Relaxed point defects in Zn3Ge2S3Se4 (C2221)

Each is one defect in a periodic cell, named by the atoms that it adds and removes. Nearby atoms may have rearranged, and its site needn't be the most stable one. Unless it was free, the lattice is the bulk crystal's, which may come from another functional.

As in place of one Se atom (AsGe16S24Se31Zn24, charge +1), relaxed in r2SCAN:
96
Lattice="0 0 11.4482 0 -11.1894 5.7241 17.7187 2.7973 5.7241" pbc="T T T"
Se 4.607 -1.406 4.246
S 0.034 -1.303 4.224
S 2.231 -4.184 4.401
Ge 1.114 -5.605 5.728
Zn 5.941 -5.641 5.726
Ge 3.416 -2.836 5.724
Zn 8.83 -2.84 5.707
Ge 1.109 -0.038 5.717
Zn 11.654 -0.01 5.72
Zn 5.968 -0.035 5.76
S 2.215 -7.092 6.988
S 2.22 -1.467 7.031
As 4.292 -10.244 7.111
Se 7.464 -1.397 7.146
Se 13.115 -1.423 7.092
Se 7.39 -7.054 7.167
S 0.022 -4.293 7.166
Se 4.564 -4.279 7.225
Se 10.264 -4.198 7.15
Se 10.289 1.42 7.167
S 15.47 1.366 7.264
Zn 6.126 -2.908 8.503
Zn 8.903 -5.653 8.573
Zn 11.73 -2.818 8.583
Ge 16.552 -2.763 8.609
Zn 8.925 -0.043 8.584
Ge 14.265 0.015 8.589
Zn 6.26 -8.222 8.942
Se 4.691 -1.383 9.769
S 15.476 -6.96 9.898
S 15.449 -1.332 9.918
Se 10.28 -7.058 10.03
Se 4.521 -6.95 9.954
S 0.093 -6.815 10.032
Se 7.46 -4.28 10.002
S 17.662 -4.063 10.03
Se 10.295 -1.456 10.036
Se 7.485 -9.903 10.051
Se 13.123 -4.186 10.088
Se 13.113 1.427 10.099
S 2.19 -9.734 10.165
S 2.158 -3.918 10.263
Zn 8.839 -2.83 11.443
Ge 3.605 -2.662 11.397
Zn 5.998 -0.039 11.353
Ge 3.39 -8.397 11.489
Zn 8.843 -8.403 11.487
Zn 5.969 -5.574 11.456
Zn 11.664 -5.609 11.453
Ge 1.138 -5.516 11.51
Zn 11.678 -0.019 11.455
S 2.699 -0.775 12.663
S 2.252 -6.979 12.796
Se 13.133 -7.011 12.83
Se 13.131 -1.451 12.817
Se 7.414 -6.967 12.878
S 17.66 -7.025 12.897
Se 10.276 -4.19 12.875
Se 4.597 -4.135 12.949
Se 7.452 -1.387 12.853
Se 10.296 1.416 12.88
Se 4.585 -9.823 12.956
S 15.514 -4.228 13.03
S 15.502 1.312 13.003
Zn 6.066 -8.414 14.316
Zn 11.727 -8.381 14.327
Ge 16.561 -8.389 14.308
Zn 8.893 -5.615 14.306
Ge 14.299 -5.589 14.332
Zn 6.122 -2.789 14.341
Zn 11.733 -2.821 14.311
Ge 16.613 -2.776 14.329
Zn 8.933 -0.054 14.262
Ge 14.28 -0.028 14.319
S 1.997 -9.589 15.645
S 15.509 -6.942 15.647
S 15.501 -1.352 15.646
Se 7.468 -9.845 15.712
Se 4.589 -7.044 15.693
Se 10.279 -1.458 15.748
Se 10.258 -7.034 15.764
Se 7.43 -4.283 15.751
Se 13.126 -4.176 15.826
Se 13.126 1.402 15.813
S 17.683 1.513 15.819
Ge 1.012 -10.96 17.044
Ge 3.32 -8.505 17.082
Zn 8.843 -8.446 17.171
Zn 11.662 -5.607 17.175
Se 13.136 -7.023 18.531
S 17.684 -7.15 18.594
S 15.496 -4.221 18.724
S 17.703 -1.452 18.651
Zn 11.751 -8.402 20.035
Ge 16.551 -8.419 20.04
Ge 14.29 -5.589 20.025

As in place of one Se atom (AsGe16S24Se31Zn24, atomic moments summing to 0.5 μB), relaxed in r2SCAN:
96
Lattice="0 0 11.4482 0 -11.1894 5.7241 17.7187 2.7973 5.7241" pbc="T T T"
Se 4.612 -1.377 4.226
S 0.013 -1.295 4.276
S 2.215 -4.147 4.401
Ge 3.393 -8.405 5.725
Ge 1.115 -5.58 5.727
Zn 5.974 -5.619 5.721
Ge 3.432 -2.806 5.711
Zn 8.819 -2.805 5.721
Ge 1.134 -0.006 5.71
Zn 5.997 -0.004 5.737
Zn 11.661 -0.001 5.719
S 2.204 -7.019 7.032
S 2.238 -1.442 7.023
As 4.754 -9.788 7.137
Se 10.264 -4.178 7.148
Se 13.12 -1.423 7.087
Se 7.4 -7 7.185
Se 4.583 -4.235 7.212
Se 7.445 -1.38 7.169
Se 10.291 1.432 7.155
S 15.489 1.354 7.271
Zn 8.89 -5.63 8.582
Zn 6.069 -2.841 8.565
Zn 11.728 -2.807 8.582
Ge 16.578 -2.783 8.59
Zn 8.91 -0.008 8.579
Ge 14.281 0.004 8.585
Zn 6.006 -8.397 8.694
S 15.501 -6.952 9.895
Se 4.6 -1.401 9.887
S 15.473 -1.349 9.905
Se 7.459 -9.834 10.033
Se 10.277 -7.039 10.034
S 0.01 -6.866 10.022
Se 4.565 -6.931 9.991
Se 7.448 -4.253 10.007
S 17.703 -4.069 10.019
Se 10.282 -1.442 10.026
S 2.229 -9.731 10.132
Se 13.129 -4.181 10.081
Se 13.123 1.422 10.089
S 2.202 -4.105 10.161
Zn 11.669 -5.603 11.448
Ge 3.45 -2.767 11.443
Zn 8.833 -2.823 11.443
Zn 5.999 -0.079 11.396
Ge 1.122 0.033 11.41
Zn 11.66 -0.002 11.444
Ge 3.414 -8.382 11.471
Zn 8.826 -8.398 11.468
Ge 1.123 -5.575 11.462
Zn 5.997 -5.591 11.476
S 2.337 -1.308 12.746
S 2.207 -7.027 12.78
Se 13.129 -7.019 12.819
Se 13.126 -1.423 12.809
S 0 -9.915 12.869
Se 4.588 -9.817 12.95
S 17.71 -7.102 12.873
Se 7.442 -6.971 12.903
Se 4.586 -4.201 12.95
Se 10.289 -4.176 12.871
S 17.702 -1.49 12.879
Se 7.465 -1.395 12.883
Se 10.281 1.429 12.872
S 15.495 -4.239 13.006
S 15.492 1.35 12.991
Zn 6.05 -8.402 14.324
Zn 11.726 -8.383 14.326
Ge 16.591 -8.394 14.306
Zn 8.902 -5.597 14.312
Ge 14.297 -5.6 14.318
Zn 6.074 -2.805 14.313
Zn 11.736 -2.799 14.309
Ge 16.592 -2.789 14.313
Zn 8.901 -0.003 14.305
Ge 14.288 -0.001 14.308
S 15.503 -6.953 15.632
S 15.483 -1.355 15.626
Se 7.452 -9.838 15.726
Se 4.581 -6.979 15.67
Se 7.442 -4.246 15.742
Se 10.28 -1.439 15.75
S 17.712 1.499 15.748
S 2.151 -9.692 15.813
Se 10.263 -7.031 15.766
Se 13.124 -4.181 15.813
Se 13.123 1.419 15.807
Zn 8.805 -8.403 17.187
Zn 11.657 -5.598 17.178
Se 13.131 -7.017 18.533
S 17.711 -1.488 18.612
S 15.494 -4.231 18.717
Zn 11.731 -8.39 20.034
Ge 16.59 -8.402 20.03
Ge 14.298 -5.596 20.029

As in place of one Se atom (AsGe16S24Se31Zn24, charge -1), relaxed in r2SCAN:
96
Lattice="0 0 11.4482 0 -11.1894 5.7241 17.7187 2.7973 5.7241" pbc="T T T"
Se 4.598 -1.367 4.217
S 0.002 -6.884 4.296
S 0 -1.292 4.296
S 2.22 -4.136 4.407
Ge 3.452 -8.403 5.712
Ge 1.145 -5.592 5.717
Ge 3.437 -2.786 5.724
Zn 8.818 -2.822 5.72
Ge 1.124 0.004 5.728
Zn 6.004 -0.008 5.729
Zn 11.656 -0.004 5.719
Zn 6.041 -5.662 5.765
S 2.235 -7.044 7.02
S 2.217 -1.437 7.036
Se 10.289 -4.158 7.149
Se 13.132 -1.418 7.086
Se 10.284 1.43 7.139
S 0.009 -9.901 7.155
Se 4.569 -9.834 7.231
As 7.432 -6.965 7.163
S 0.007 -4.306 7.15
Se 4.593 -4.209 7.198
Se 7.448 -1.383 7.166
S 15.506 1.36 7.271
Zn 6.111 -8.365 8.527
Zn 8.844 -5.655 8.523
Zn 6.066 -2.824 8.586
Zn 11.724 -2.794 8.577
Ge 16.6 -2.801 8.582
Zn 8.901 -0.004 8.576
Ge 14.292 0.008 8.578
S 15.487 -6.949 9.899
Se 4.606 -1.378 9.945
S 15.499 -1.352 9.885
Se 7.438 -9.837 10.017
Se 4.609 -7.002 9.97
Se 10.285 -7.015 10.036
S 0.002 -6.891 10.018
Se 7.463 -4.225 10.018
Se 10.287 -1.43 10.028
S 2.234 -4.164 10.138
Se 13.125 -4.168 10.084
Se 13.123 1.42 10.075
S 2.217 -9.739 10.15
Zn 8.82 -8.394 11.431
Ge 1.138 -5.604 11.449
Zn 6.007 -5.6 11.437
Ge 3.443 -2.799 11.438
Zn 8.815 -2.795 11.449
Ge 1.135 -0.005 11.446
Ge 3.436 -8.391 11.465
Zn 11.657 -5.594 11.451
Zn 5.991 0.023 11.45
Zn 11.663 0.003 11.453
S 2.213 -7.044 12.778
Se 13.136 -7.011 12.805
S 2.214 -1.465 12.753
Se 13.136 -1.43 12.806
Se 7.448 -6.972 12.891
S -0.001 -4.308 12.87
Se 4.599 -4.219 12.94
Se 10.282 -4.159 12.87
Se 7.445 -1.352 12.886
Se 10.29 1.429 12.862
Se 4.597 -9.826 12.955
S 15.5 -4.244 13.001
S 15.496 1.354 12.999
Zn 6.059 -8.398 14.325
Zn 11.721 -8.378 14.303
Ge 16.602 -8.391 14.311
Zn 8.902 -5.596 14.317
Ge 14.287 -5.595 14.313
Zn 6.072 -2.795 14.303
Zn 11.726 -2.792 14.308
Ge 16.604 -2.801 14.306
Zn 8.903 0.019 14.31
Ge 14.286 -0.002 14.304
S 15.499 -6.95 15.62
S 15.496 -1.359 15.612
Se 7.454 -9.838 15.716
Se 4.575 -6.965 15.655
Se 10.28 -7.038 15.744
Se 7.438 -4.227 15.716
Se 10.277 -1.434 15.748
S 17.712 1.505 15.744
Se 13.124 -4.174 15.806
Se 13.123 1.414 15.805
S 2.216 -9.75 15.855
Zn 8.754 -8.345 17.224
Zn 11.642 -5.595 17.168
Se 13.118 -7.013 18.538
S 17.704 -7.099 18.602
S 15.491 -4.241 18.725
Zn 11.707 -8.388 20.041
Ge 16.589 -8.391 20.038
Ge 14.278 -5.594 20.035
